Relaxed surfaces of Au3P2 (R-3m)

Miller indices refer to the conventional cell with roughly a = 7.7 Å, c = 5.7 Å. A slab's termination, or an adsorbate's site, needn't be the most stable one. Unless it was free, the lattice is the bulk crystal's, which may come from another functional.

A (10-11) slab with O added as an adsorbate (12 Au, 1 O and 8 P atoms), relaxed in RPBE with the first 12 atoms held:
21
Lattice="5.9871 0 0 0 7.686 0 0 0 23.1568" pbc="T T F"
Au 2.081 2.031 6.628
Au 2.081 5.655 6.628
P 3.253 0 7.048
P 0.588 3.843 7.182
Au 4.194 3.843 7.959
Au 0.897 0 8.216
P 4.573 0 8.803
P 1.892 3.843 8.987
Au 4.546 1.94 10.22
Au 4.546 5.746 10.22
Au 1.609 1.94 10.437
Au 1.609 5.746 10.437
P 4.345 3.843 11.627
P 1.387 0 11.858
Au 5.08 0 12.55
Au 2.21 3.843 12.557
P 2.607 0 13.67
P 5.077 3.843 13.746
O 0.622 3.843 13.985
Au 3.75 1.97 14.229
Au 3.75 5.716 14.229

A (10-11) slab with O added as an adsorbate (12 Au, 1 O and 8 P atoms), relaxed in RPBE with the first 12 atoms held:
21
Lattice="5.9871 0 0 0 7.686 0 0 0 23.1568" pbc="T T F"
Au 2.081 2.031 6.628
Au 2.081 5.655 6.628
P 3.253 0 7.048
P 0.588 3.843 7.182
Au 4.194 3.843 7.959
Au 0.897 0 8.216
P 4.573 0 8.803
P 1.892 3.843 8.987
Au 4.546 1.94 10.22
Au 4.546 5.746 10.22
Au 1.609 1.94 10.437
Au 1.609 5.746 10.437
P 4.256 3.843 11.675
P 1.568 0 11.867
Au 5.311 0 12.393
Au 1.948 3.843 12.683
P 5.536 3.843 13.482
P 2.578 0 13.96
Au 4.039 1.917 13.951
Au 4.039 5.769 13.951
O 1.551 0 15.073

A (10-11) slab with S added as an adsorbate (12 Au, 8 P and 1 S atoms), relaxed in RPBE with the first 12 atoms held:
21
Lattice="5.9871 0 0 0 7.686 0 0 0 23.1568" pbc="T T F"
Au 2.081 2.031 6.628
Au 2.081 5.655 6.628
P 3.253 0 7.048
P 0.588 3.843 7.182
Au 4.194 3.843 7.959
Au 0.897 0 8.216
P 4.573 0 8.803
P 1.892 3.843 8.987
Au 4.546 1.94 10.22
Au 4.546 5.746 10.22
Au 1.609 1.94 10.437
Au 1.609 5.746 10.437
P 4.333 3.851 11.692
P 1.362 0 11.837
Au 5.075 7.647 12.531
Au 2.084 3.846 12.664
P 5.805 4.336 13.236
P 2.851 7.679 13.47
Au 3.517 1.985 14.427
Au 3.448 5.702 14.518
S 4.88 3.83 15.134

A (10-11) slab with S added as an adsorbate (12 Au, 8 P and 1 S atoms), relaxed in RPBE with the first 12 atoms held:
21
Lattice="5.9871 0 0 0 7.686 0 0 0 23.1568" pbc="T T F"
Au 2.081 2.031 6.628
Au 2.081 5.655 6.628
P 3.253 0 7.048
P 0.588 3.843 7.182
Au 4.194 3.843 7.959
Au 0.897 0 8.216
P 4.573 0 8.803
P 1.892 3.843 8.987
Au 4.546 1.94 10.22
Au 4.546 5.746 10.22
Au 1.609 1.94 10.437
Au 1.609 5.746 10.437
P 4.306 3.843 11.702
P 1.353 0 11.839
Au 5.062 0 12.517
Au 2.102 3.843 12.699
P 5.81 3.843 13.243
P 2.856 0 13.468
Au 3.486 1.97 14.503
Au 3.486 5.716 14.503
S 4.875 3.843 15.166

A (10-11) slab with S added as an adsorbate (12 Au, 8 P and 1 S atoms), relaxed in RPBE with the first 12 atoms held:
21
Lattice="5.9871 0 0 0 7.686 0 0 0 23.1568" pbc="T T F"
Au 2.081 2.031 6.628
Au 2.081 5.655 6.628
P 3.253 0 7.048
P 0.588 3.843 7.182
Au 4.194 3.843 7.959
Au 0.897 0 8.216
P 4.573 0 8.803
P 1.892 3.843 8.987
Au 4.546 1.94 10.22
Au 4.546 5.746 10.22
Au 1.609 1.94 10.437
Au 1.609 5.746 10.437
P 4.396 3.84 11.657
P 1.358 7.672 11.863
Au 5.089 0.225 12.622
Au 2.136 3.839 12.653
P 5.79 3.848 13.406
P 2.857 7.533 13.511
Au 4.16 5.579 13.905
Au 4.35 2.366 14.482
S 2.465 1.061 15.146

A (10-11) slab (12 Au and 8 P atoms), relaxed in RPBE with the first 12 atoms held:
20
Lattice="5.9871 0 0 0 7.686 0 0 0 23.1568" pbc="T T F"
Au 2.081 2.031 6.628
Au 2.081 5.655 6.628
P 3.253 0 7.048
P 0.588 3.843 7.182
Au 4.194 3.843 7.959
Au 0.897 0 8.216
P 4.573 0 8.803
P 1.892 3.843 8.987
Au 4.546 1.94 10.22
Au 4.546 5.746 10.22
Au 1.609 1.94 10.437
Au 1.609 5.746 10.437
P 4.266 3.843 11.663
P 1.596 0 11.851
Au 5.28 0 12.451
Au 1.963 3.842 12.692
P 5.567 3.844 13.47
P 2.897 0.001 13.621
Au 4.073 2.031 14.023
Au 4.072 5.655 14.023
